Relaxed structures from a DFT study of the step Si2H6(g) → Si2H5* + H* (at the two atoms of one dimer (bare Si and bare Si)) on clean Si0.25Ge0.75(001)-2×1

They can include metastable forms, forms that only their symmetry keeps from distorting, and reference structures, such as a clean host or a free molecule. Many lattices were held, and may come from another functional. Learned potentials proposed many of the starting structures, and made any amorphous part.

A slab (83 Ge, 38 H and 31 Si atoms), relaxed in r2SCAN+rVV10 with the first 64 atoms held:
152
Lattice="15.8444 0 0 0 15.8444 0 0 0 23" pbc="T T F"
H 1.981 0.81 4.75
H 5.942 0.81 4.75
H 9.903 0.81 4.75
H 13.864 0.81 4.75
H 1.981 3.152 4.75
H 5.942 3.152 4.75
H 9.903 3.152 4.75
H 13.864 3.152 4.75
H 1.981 4.771 4.75
H 5.942 4.809 4.782
H 9.903 4.771 4.75
H 13.864 4.771 4.75
H 1.981 7.113 4.75
H 5.942 7.075 4.782
H 9.903 7.113 4.75
H 13.864 7.113 4.75
H 1.981 8.732 4.75
H 5.942 8.732 4.75
H 9.903 8.732 4.75
H 13.864 8.77 4.782
H 13.864 11.036 4.782
H 1.981 11.074 4.75
H 5.942 11.074 4.75
H 9.903 11.074 4.75
H 1.981 12.731 4.782
H 5.942 12.731 4.782
H 9.903 12.693 4.75
H 13.864 12.693 4.75
H 1.981 14.997 4.782
H 5.942 14.997 4.782
H 9.903 15.035 4.75
H 13.864 15.035 4.75
Ge 1.981 1.981 5.75
Ge 5.942 1.981 5.75
Ge 9.903 1.981 5.75
Ge 13.864 1.981 5.75
Ge 1.981 5.942 5.75
Si 5.942 5.942 5.75
Ge 9.903 5.942 5.75
Ge 13.864 5.942 5.75
Ge 1.981 9.903 5.75
Ge 5.942 9.903 5.75
Ge 9.903 9.903 5.75
Si 13.864 9.903 5.75
Si 1.981 13.864 5.75
Si 5.942 13.864 5.75
Ge 9.903 13.864 5.75
Ge 13.864 13.864 5.75
Ge 0 1.981 7.151
Ge 3.961 1.981 7.151
Si 7.922 1.981 7.151
Ge 11.883 1.981 7.151
Ge 0 5.942 7.151
Si 3.961 5.942 7.151
Ge 7.922 5.942 7.151
Ge 11.883 5.942 7.151
Ge 0 9.903 7.151
Ge 3.961 9.903 7.151
Ge 7.922 9.903 7.151
Si 11.883 9.903 7.151
Ge 0 13.864 7.151
Ge 3.961 13.864 7.151
Si 7.922 13.864 7.151
Ge 11.883 13.864 7.151
Si 7.906 0.003 8.466
Ge 7.846 3.934 8.546
Ge 3.984 3.993 8.541
Ge 11.942 7.946 8.535
Ge 7.883 11.909 8.548
Si 11.905 11.855 8.491
Si 15.825 11.881 8.531
Ge 3.988 0.001 8.571
Ge 11.971 0.002 8.578
Si 15.827 0.003 8.551
Ge 11.891 3.957 8.574
Ge 15.773 3.961 8.563
Ge 0.024 7.923 8.578
Ge 3.993 7.895 8.551
Ge 7.903 7.92 8.567
Ge 3.948 11.881 8.576
Si 1.922 11.848 9.843
Si 1.961 15.828 9.821
Ge 9.886 15.796 9.826
Ge 9.852 3.939 9.887
Ge 1.953 3.977 9.866
Ge 9.937 7.945 9.887
Si 2.022 7.962 9.884
Ge 9.935 11.872 9.86
Ge 6.008 0.002 10.009
Si 13.935 0.028 10.018
Ge 13.893 7.921 10.039
Ge 13.845 11.895 9.95
Ge 13.832 3.922 10.083
Ge 5.909 3.978 10.083
Ge 5.955 7.918 10.062
Ge 5.922 11.889 10.061
Ge 1.975 1.938 11.204
Ge 1.975 5.988 11.248
Si 1.984 9.918 11.172
Si 9.882 9.911 11.218
Ge 1.989 13.846 11.175
Si 9.879 13.85 11.203
Ge 9.871 1.925 11.263
Ge 9.868 5.933 11.254
Ge 13.863 13.894 11.429
Si 13.864 1.927 11.46
Ge 5.902 1.969 11.516
Ge 13.919 5.938 11.515
Ge 5.957 9.902 11.523
Ge 13.88 9.93 11.46
Ge 5.965 13.882 11.52
Ge 5.965 5.961 11.568
Ge 11.765 9.862 12.748
Ge 0.141 9.986 12.748
Si 8.077 13.782 12.743
Ge 11.757 14.038 12.747
Ge 11.827 1.833 12.799
Si 3.822 1.853 12.774
Ge 0.041 2.1 12.793
Si 0.12 5.838 12.809
Ge 11.817 5.999 12.804
Ge 3.821 9.807 12.776
Ge 8.084 9.98 12.806
Ge 0.083 13.721 12.798
Si 3.864 14.041 12.752
Ge 7.962 2.07 12.912
Ge 8.061 5.898 12.902
Ge 3.865 6.095 12.89
Si 8.92 15.833 13.536
Ge 2.96 3.946 13.596
Si 0.916 7.882 13.582
Ge 2.988 11.966 13.551
Ge 10.815 11.953 13.585
Ge 0.984 15.842 13.603
Ge 10.89 3.92 13.654
Si 11.086 7.938 14.027
Si 8.68 7.959 14.014
Si 8.523 11.945 14.22
Ge 3.39 0.012 14.358
Ge 0.564 3.989 14.388
Ge 0.622 11.854 14.412
Ge 11.223 15.839 14.42
Ge 8.516 3.972 14.499
Ge 3.239 7.983 14.47
H 15.156 7.693 15.24
H 8.216 8 15.433
H 14.387 9.933 15.658
Si 12.049 7.877 16.155
Si 14.298 8.538 16.156
H 11.907 6.509 16.725
H 11.364 8.84 17.061
H 14.901 8.46 17.509

A slab (83 Ge, 38 H and 31 Si atoms), relaxed in rev-vdW-DF2 with the first 64 atoms held:
152
Lattice="15.8444 0 0 0 15.8444 0 0 0 23" pbc="T T F"
H 1.981 0.81 4.75
H 5.942 0.81 4.75
H 9.903 0.81 4.75
H 13.864 0.81 4.75
H 1.981 3.152 4.75
H 5.942 3.152 4.75
H 9.903 3.152 4.75
H 13.864 3.152 4.75
H 1.981 4.771 4.75
H 5.942 4.809 4.782
H 9.903 4.771 4.75
H 13.864 4.771 4.75
H 1.981 7.113 4.75
H 5.942 7.075 4.782
H 9.903 7.113 4.75
H 13.864 7.113 4.75
H 1.981 8.732 4.75
H 5.942 8.732 4.75
H 9.903 8.732 4.75
H 13.864 8.77 4.782
H 13.864 11.036 4.782
H 1.981 11.074 4.75
H 5.942 11.074 4.75
H 9.903 11.074 4.75
H 1.981 12.731 4.782
H 5.942 12.731 4.782
H 9.903 12.693 4.75
H 13.864 12.693 4.75
H 1.981 14.997 4.782
H 5.942 14.997 4.782
H 9.903 15.035 4.75
H 13.864 15.035 4.75
Ge 1.981 1.981 5.75
Ge 5.942 1.981 5.75
Ge 9.903 1.981 5.75
Ge 13.864 1.981 5.75
Ge 1.981 5.942 5.75
Si 5.942 5.942 5.75
Ge 9.903 5.942 5.75
Ge 13.864 5.942 5.75
Ge 1.981 9.903 5.75
Ge 5.942 9.903 5.75
Ge 9.903 9.903 5.75
Si 13.864 9.903 5.75
Si 1.981 13.864 5.75
Si 5.942 13.864 5.75
Ge 9.903 13.864 5.75
Ge 13.864 13.864 5.75
Ge 0 1.981 7.151
Ge 3.961 1.981 7.151
Si 7.922 1.981 7.151
Ge 11.883 1.981 7.151
Ge 0 5.942 7.151
Si 3.961 5.942 7.151
Ge 7.922 5.942 7.151
Ge 11.883 5.942 7.151
Ge 0 9.903 7.151
Ge 3.961 9.903 7.151
Ge 7.922 9.903 7.151
Si 11.883 9.903 7.151
Ge 0 13.864 7.151
Ge 3.961 13.864 7.151
Si 7.922 13.864 7.151
Ge 11.883 13.864 7.151
Si 7.905 0.004 8.473
Si 11.908 11.848 8.504
Ge 3.982 0.002 8.617
Ge 11.975 0.003 8.626
Si 15.827 0.004 8.577
Ge 7.838 3.928 8.586
Ge 3.981 3.999 8.572
Ge 11.884 3.955 8.617
Ge 15.767 3.961 8.608
Ge 0.035 7.922 8.618
Ge 3.987 7.888 8.591
Ge 7.908 7.919 8.61
Ge 11.939 7.952 8.573
Ge 3.942 11.881 8.613
Ge 7.887 11.916 8.586
Si 15.838 11.881 8.563
Ge 1.957 3.976 9.947
Si 1.922 11.846 9.91
Ge 9.955 11.864 9.92
Si 1.942 15.826 9.882
Ge 9.865 15.787 9.888
Ge 9.843 3.928 9.974
Ge 9.939 7.946 9.98
Si 2.022 7.967 9.964
Ge 13.845 11.896 9.983
Ge 6.025 0.002 10.057
Si 13.952 0.032 10.067
Ge 5.955 7.918 10.129
Ge 13.896 7.925 10.101
Ge 5.918 11.895 10.125
Ge 13.822 3.916 10.158
Ge 5.899 3.981 10.155
Ge 1.966 1.922 11.314
Si 1.987 9.925 11.261
Si 9.886 9.921 11.328
Ge 1.984 13.849 11.269
Si 9.868 13.839 11.288
Ge 9.855 1.905 11.39
Ge 9.874 5.923 11.386
Ge 1.985 5.995 11.367
Si 13.864 1.911 11.537
Ge 13.885 9.945 11.544
Ge 13.863 13.896 11.493
Ge 5.893 1.964 11.609
Ge 13.933 5.943 11.611
Ge 5.961 9.908 11.617
Ge 5.97 13.891 11.612
Ge 5.971 5.965 11.676
Ge 11.754 14.072 12.847
Si 3.819 1.836 12.9
Ge 11.843 1.803 12.924
Ge 0.014 2.123 12.924
Si 0.121 5.829 12.942
Ge 3.819 9.804 12.898
Ge 11.774 9.878 12.882
Ge 0.15 10.007 12.866
Ge 8.086 10.019 12.942
Ge 0.069 13.704 12.925
Si 8.084 13.774 12.852
Si 3.869 14.082 12.863
Ge 11.843 6.006 12.96
Ge 7.931 2.085 13.078
Ge 8.057 5.889 13.066
Ge 3.881 6.131 13.052
Ge 2.947 3.948 13.739
Si 0.916 7.88 13.72
Ge 2.975 11.995 13.683
Ge 10.777 11.981 13.734
Si 8.927 15.831 13.667
Ge 0.987 0.004 13.751
Ge 10.891 3.908 13.823
Si 8.67 7.981 14.162
Si 11.079 7.953 14.181
Si 8.452 11.98 14.433
Ge 3.431 0.016 14.559
Ge 0.517 4.001 14.59
Ge 0.59 11.853 14.614
Ge 11.246 15.827 14.625
Ge 8.485 3.974 14.737
Ge 3.245 8.016 14.684
H 15.16 7.7 15.35
H 8.206 8.032 15.596
H 14.39 9.951 15.79
Si 12.05 7.88 16.316
Si 14.309 8.544 16.292
H 11.916 6.498 16.885
H 11.37 8.844 17.245
H 14.953 8.468 17.64

A slab (83 Ge, 38 H and 31 Si atoms), relaxed in PBEsol with the first 64 atoms held:
152
Lattice="15.8444 0 0 0 15.8444 0 0 0 23" pbc="T T F"
H 1.981 0.81 4.75
H 5.942 0.81 4.75
H 9.903 0.81 4.75
H 13.864 0.81 4.75
H 1.981 3.152 4.75
H 5.942 3.152 4.75
H 9.903 3.152 4.75
H 13.864 3.152 4.75
H 1.981 4.771 4.75
H 5.942 4.809 4.782
H 9.903 4.771 4.75
H 13.864 4.771 4.75
H 1.981 7.113 4.75
H 5.942 7.075 4.782
H 9.903 7.113 4.75
H 13.864 7.113 4.75
H 1.981 8.732 4.75
H 5.942 8.732 4.75
H 9.903 8.732 4.75
H 13.864 8.77 4.782
H 13.864 11.036 4.782
H 1.981 11.074 4.75
H 5.942 11.074 4.75
H 9.903 11.074 4.75
H 1.981 12.731 4.782
H 5.942 12.731 4.782
H 9.903 12.693 4.75
H 13.864 12.693 4.75
H 1.981 14.997 4.782
H 5.942 14.997 4.782
H 9.903 15.035 4.75
H 13.864 15.035 4.75
Ge 1.981 1.981 5.75
Ge 5.942 1.981 5.75
Ge 9.903 1.981 5.75
Ge 13.864 1.981 5.75
Ge 1.981 5.942 5.75
Si 5.942 5.942 5.75
Ge 9.903 5.942 5.75
Ge 13.864 5.942 5.75
Ge 1.981 9.903 5.75
Ge 5.942 9.903 5.75
Ge 9.903 9.903 5.75
Si 13.864 9.903 5.75
Si 1.981 13.864 5.75
Si 5.942 13.864 5.75
Ge 9.903 13.864 5.75
Ge 13.864 13.864 5.75
Ge 0 1.981 7.151
Ge 3.961 1.981 7.151
Si 7.922 1.981 7.151
Ge 11.883 1.981 7.151
Ge 0 5.942 7.151
Si 3.961 5.942 7.151
Ge 7.922 5.942 7.151
Ge 11.883 5.942 7.151
Ge 0 9.903 7.151
Ge 3.961 9.903 7.151
Ge 7.922 9.903 7.151
Si 11.883 9.903 7.151
Ge 0 13.864 7.151
Ge 3.961 13.864 7.151
Si 7.922 13.864 7.151
Ge 11.883 13.864 7.151
Si 7.901 0.004 8.463
Ge 3.986 3.996 8.55
Ge 11.944 7.949 8.543
Si 11.906 11.853 8.487
Si 15.832 11.882 8.536
Ge 3.99 0.001 8.584
Ge 11.975 0.002 8.591
Si 15.827 0.004 8.551
Ge 7.834 3.933 8.559
Ge 11.881 3.955 8.587
Ge 15.772 3.961 8.575
Ge 0.035 7.922 8.587
Ge 3.996 7.892 8.562
Ge 7.903 7.919 8.58
Ge 3.948 11.88 8.589
Ge 7.877 11.912 8.561
Si 1.954 15.824 9.828
Ge 9.877 15.787 9.835
Ge 9.84 3.926 9.917
Ge 1.957 3.978 9.89
Ge 9.939 7.941 9.913
Si 2.027 7.961 9.906
Si 1.922 11.842 9.863
Ge 9.941 11.864 9.868
Ge 13.845 11.906 9.942
Ge 6.016 0.005 10.024
Si 13.945 0.034 10.023
Ge 13.9 7.926 10.046
Ge 13.826 3.918 10.095
Ge 5.902 3.991 10.116
Ge 5.956 7.92 10.088
Ge 5.917 11.889 10.091
Ge 1.973 1.927 11.227
Si 1.984 9.915 11.198
Si 9.88 9.913 11.245
Ge 1.986 13.848 11.196
Si 9.872 13.84 11.217
Ge 9.861 1.903 11.307
Ge 9.871 5.926 11.299
Ge 1.981 5.99 11.287
Ge 13.864 13.902 11.433
Si 13.867 1.923 11.47
Ge 5.894 1.971 11.542
Ge 13.932 5.938 11.523
Ge 13.888 9.948 11.458
Ge 5.962 13.89 11.548
Ge 5.965 5.977 11.621
Ge 5.954 9.9 11.566
Si 3.813 1.844 12.805
Ge 11.839 1.818 12.822
Ge 0.034 2.115 12.817
Si 0.123 5.822 12.827
Ge 11.843 6.005 12.836
Ge 3.805 9.797 12.822
Ge 11.779 9.891 12.754
Ge 0.141 10.001 12.762
Ge 0.076 13.709 12.824
Si 8.081 13.782 12.761
Si 3.857 14.078 12.782
Ge 11.757 14.08 12.755
Ge 8.095 10.008 12.854
Ge 7.942 2.093 12.968
Ge 8.073 5.907 12.969
Ge 3.858 6.142 12.958
Si 8.942 0.005 13.522
Ge 2.956 11.986 13.546
Ge 0.997 0 13.611
Ge 2.937 3.96 13.591
Ge 10.786 11.987 13.573
Ge 10.882 3.919 13.661
Si 0.846 7.882 13.667
Si 11.131 7.964 14.043
Si 8.722 7.983 14.066
Si 8.505 11.974 14.288
Ge 3.391 0.022 14.424
Ge 0.555 3.992 14.432
Ge 11.225 0.001 14.474
Ge 0.605 11.851 14.454
Ge 8.528 3.978 14.571
Ge 3.197 8.011 14.568
H 15.416 7.676 15.12
H 8.277 8.027 15.507
H 14.753 9.942 15.716
Si 12.249 7.927 16.101
Si 14.533 8.509 16.105
H 12.123 6.582 16.756
H 11.695 8.959 17.047
H 15.152 8.257 17.447
